Relaxed crystal structures

Sb2TeSe2 (R3m), relaxed in HSE06+D3:
{"group": "R3m", "cell": {"a": 4.047, "c": 29.336}, "sites": [["Sb", "3a", 0, 0, 0], ["Sb", "3a", 0, 0, 0.2098], ["Te", "3a", 0, 0, 0.3931], ["Se", "3a", 0, 0, 0.6041], ["Se", "3a", 0, 0, 0.8257]]}

As2TeSe2 (Cm), relaxed in HSE06+D3:
{"group": "Cm", "cell": {"a": 6.398, "b": 11.563, "c": 4.083, "beta": 122.57}, "sites": [["As", "4b", 0.5, 0.1739, 0], ["Te", "2a", 0.568, 0, 0.6459], ["Se", "4b", 0.053, 0.1655, 0.6573]]}

As2Se2S (Cm), relaxed in HSE06+D3:
{"group": "Cm", "cell": {"a": 6.346, "b": 10.717, "c": 4.055, "beta": 122.26}, "sites": [["As", "4b", 0.5, 0.1615, 0], ["S", "2a", 0.5123, 0, 0.6406], ["Se", "4b", 0.044, 0.1645, 0.6636]]}

As2Se2S (Cc), relaxed in HSE06+D3:
{"group": "Cc", "cell": {"a": 6.214, "b": 10.755, "c": 8.391, "beta": 121.81}, "sites": [["As", "4a", 0.5, 0.0089, 0], ["As", "4a", 0.5012, 0.664, -0.0023], ["S", "4a", 0.072, 0.0133, 0.8366], ["Se", "4a", 0.5782, 0.8364, 0.8514], ["Se", "4a", 0.0414, 0.6685, 0.8087]]}

As2Se2S (P1), relaxed in HSE06+D3:
{"group": "P1", "cell": {"a": 6.205, "b": 6.214, "c": 4.169, "alpha": 74.42, "beta": 121.25, "gamma": 118.58}, "sites": [["As", "1a", 0.509, 0.018, 0], ["As", "1a", 0.1812, 0.3492, -0.0002], ["S", "1a", 0.0884, 0.0351, 0.7012], ["Se", "1a", 0.3719, 0.6866, 0.6394], ["Se", "1a", 0.7264, 0.3556, 0.6592]]}

As2Se2S (Pmn21), relaxed in HSE06+D3:
{"group": "Pmn2_1", "cell": {"a": 10.83, "b": 4.072, "c": 5.372}, "sites": [["As", "4b", 0.1557, 0.1175, 0], ["Se", "4b", 0.3301, 0.7687, 0.9515], ["S", "2a", 0, 0.7382, 0.9984]]}

As2Se2S (Cc), relaxed in HSE06+D3:
{"group": "Cc", "cell": {"a": 6.204, "b": 10.87, "c": 8.235, "beta": 118.97}, "sites": [["As", "4a", 0.5, 0.0074, 0], ["As", "4a", 0.4771, 0.6704, 0.0035], ["Se", "4a", 0.0581, 0.0081, 0.8388], ["Se", "4a", 0.5498, 0.8324, 0.8364], ["S", "4a", 0.0557, 0.661, 0.8355]]}

As2Se2S (P21), relaxed in HSE06+D3:
{"group": "P2_1", "cell": {"a": 6.287, "b": 7.707, "c": 6.239, "beta": 121.38}, "sites": [["As", "2a", -0.0033, 0, -0.0007], ["As", "2a", 0.6881, 0.0014, 0.3515], ["S", "2a", 0.9758, 0.8438, 0.6813], ["Se", "2a", 0.6985, 0.8274, 0.0405], ["Se", "2a", 0.3468, 0.8487, 0.3316]]}

As2Se2S (Cmc21), relaxed in HSE06+D3:
{"group": "Cmc2_1", "cell": {"a": 10.616, "b": 6.218, "c": 7.53}, "sites": [["As", "8b", 0.1621, 0.4994, 0], ["S", "4a", 0, 0.646, 0.8426], ["Se", "8b", 0.1684, 0.1637, 0.8369]]}

P2Se2S (Cmc21), relaxed in HSE06+D3:
{"group": "Cmc2_1", "cell": {"a": 10.205, "b": 6.008, "c": 7.947}, "sites": [["P", "8b", 0.1606, 0.5, 0], ["S", "4a", 0, 0.6309, 0.8591], ["Se", "8b", 0.177, 0.1722, 0.8536]]}

B2Se2S (Cmcm), relaxed in HSE06+D3:
{"group": "Cmcm", "cell": {"a": 9.709, "b": 5.683, "c": 7.087}, "sites": [["B", "8g", 0.1598, 0.6756, 0.25], ["S", "4c", 0, 0.8382, 0.25], ["Se", "8g", 0.1618, 0.332, 0.25]]}

As2Se2S (Cmc21), relaxed in optB88-vdW:
{"group": "Cmc2_1", "cell": {"a": 10.908, "b": 6.412, "c": 7.696}, "sites": [["As", "8b", 0.1624, 0.4995, 0], ["S", "4a", 0, 0.6448, 0.844], ["Se", "8b", 0.1688, 0.1647, 0.8373]]}
